Relaxed structures: In0.1875Ga0.8125As0.625Sb0.375/In0.0625Al0.9375As on InP(110)

Each layer is strained to the substrate's lattice, and an alloy is one quasirandom cell.

Bulk In0.1875Ga0.8125As0.625Sb0.375, strained in its (110) plane (10 As, 13 Ga, 3 In and 6 Sb atoms), relaxed in r2SCAN+rVV10:
32
Lattice="8.3226 0 0 0 11.77 0 0 0 8.3727" pbc="T T T"
In 0.002 0.209 1.052
Ga 4.169 0.168 1.062
Sb 2.175 4.316 1.065
As 6.138 4.291 1.071
Ga 4.272 5.849 1.149
In 8.209 5.864 1.142
Sb 2.157 10.266 1.095
Sb 6.172 10.269 1.076
As 4.192 1.497 3.182
As 8.297 1.692 3.179
Ga 6.193 2.97 3.159
As 4.197 7.248 3.179
Ga 2.124 8.64 3.17
Ga 2.13 2.886 3.251
As 8.293 7.366 3.274
Ga 6.198 8.745 3.257
Ga 4.169 5.759 5.147
Ga 4.255 0.075 5.212
In 8.22 0.081 5.217
As 2.099 4.385 5.191
As 6.225 4.381 5.197
Ga 8.316 5.764 5.154
Sb 2.174 10.282 5.206
As 6.135 10.29 5.187
Ga 2.132 2.932 7.196
Sb 8.287 7.383 7.215
Ga 6.188 8.921 7.198
As 4.189 1.495 7.277
As 8.3 1.697 7.278
Ga 6.191 3.005 7.295
Sb 4.202 7.251 7.307
Ga 2.132 8.804 7.325

A superlattice of the two layers (30 Al, 52 As, 26 Ga, 8 In and 12 Sb atoms), relaxed in r2SCAN:
128
Lattice="8.3226 0 0 0 11.77 0 0 0 32.5626" pbc="T T T"
In 0.004 0.147 1.102
Ga 4.164 0.121 1.132
Sb 2.168 4.362 1.08
As 6.142 4.357 1.064
Ga 4.253 5.936 1.055
In 8.225 5.951 1.061
Sb 2.16 10.206 1.087
Sb 6.168 10.212 1.118
As 4.193 1.518 3.199
As 8.294 1.714 3.17
Ga 6.191 3.016 3.159
As 4.198 7.247 3.165
Ga 2.123 8.634 3.191
Ga 2.128 2.919 3.264
As 8.287 7.368 3.267
Ga 6.194 8.748 3.308
Ga 4.166 5.763 5.138
Ga 4.254 0.099 5.232
In 8.223 0.103 5.218
As 2.097 4.39 5.222
As 6.224 4.39 5.214
Ga 8.317 5.771 5.152
Sb 2.175 10.298 5.212
As 6.135 10.31 5.222
Ga 2.13 2.943 7.229
Sb 8.288 7.396 7.218
Ga 6.187 8.937 7.229
As 4.188 1.507 7.3
As 8.299 1.706 7.289
Ga 6.191 3.014 7.31
Sb 4.199 7.265 7.297
Ga 2.131 8.823 7.338
In 0.002 0.218 9.431
Ga 4.169 0.18 9.453
Sb 2.174 4.332 9.47
As 6.138 4.31 9.451
Ga 4.271 5.866 9.518
In 8.209 5.884 9.53
Sb 2.158 10.276 9.491
Sb 6.171 10.28 9.483
Ga 6.192 2.995 11.541
As 4.199 7.264 11.547
As 4.193 1.509 11.567
As 8.294 1.71 11.551
Ga 2.125 8.654 11.572
Ga 2.128 2.9 11.659
As 8.291 7.386 11.669
Ga 6.197 8.767 11.672
Ga 4.165 5.789 13.519
Ga 4.247 0.09 13.595
In 8.227 0.093 13.577
As 2.096 4.405 13.605
As 6.23 4.407 13.575
Ga 8.321 5.806 13.562
Sb 2.169 10.281 13.623
As 6.139 10.291 13.626
As 4.182 1.52 15.648
As 8.315 1.68 15.658
Ga 2.116 2.993 15.652
Ga 6.217 3.011 15.656
Sb 4.179 7.272 15.678
Sb 8.299 7.343 15.7
Ga 6.198 8.923 15.663
Ga 2.115 8.841 15.785
In 0 0.019 17.69
Al 4.167 0.026 17.673
As 2.087 4.375 17.733
As 6.236 4.369 17.749
As 2.183 10.293 17.749
As 6.144 10.291 17.699
Al 4.168 5.759 17.835
Al 8.315 5.768 17.818
As 4.16 1.472 19.695
Al 2.093 2.91 19.72
Al 6.231 2.9 19.73
As 0.002 7.371 19.71
As 4.162 7.356 19.726
Al 2.096 8.793 19.711
Al 6.229 8.789 19.678
As 0.003 1.553 19.811
As 2.092 4.45 21.662
As 6.232 4.447 21.67
Al 0 5.869 21.684
Al 4.163 5.861 21.688
As 2.078 10.302 21.683
As 6.244 10.3 21.658
Al 0 11.741 21.685
Al 4.161 11.731 21.668
As 4.162 1.478 23.644
As -0.001 1.563 23.566
Al 2.095 2.939 23.626
Al 6.229 2.941 23.639
Al 2.098 8.771 23.635
Al 6.225 8.772 23.621
As 4.163 7.338 23.655
As -0.001 7.364 23.655
As 2.083 4.421 25.615
As 6.241 4.419 25.637
Al 0 5.854 25.621
Al 4.162 5.851 25.641
As 2.185 10.222 25.62
As 6.139 10.22 25.612
In 0 11.722 25.635
Al 4.163 11.744 25.628
As 4.161 1.483 27.613
Al 2.095 2.938 27.602
Al 6.231 2.932 27.63
As 4.16 7.336 27.633
As 0.002 7.358 27.589
Al 2.097 8.775 27.608
Al 6.226 8.769 27.601
As 0.003 1.563 27.706
As 6.239 10.322 29.539
As 2.093 4.437 29.564
As 6.231 4.434 29.601
Al 4.166 5.833 29.594
Al 8.32 5.843 29.556
As 2.084 10.323 29.551
Al 4.168 11.736 29.588
Al 8.315 11.75 29.596
As 8.314 7.424 31.441
As 8.3 1.574 31.476
Al 2.104 2.862 31.468
As 4.183 7.33 31.548
Al 2.111 8.746 31.456
Al 6.222 8.766 31.454
As 4.175 1.458 31.578
Al 6.207 2.943 31.579
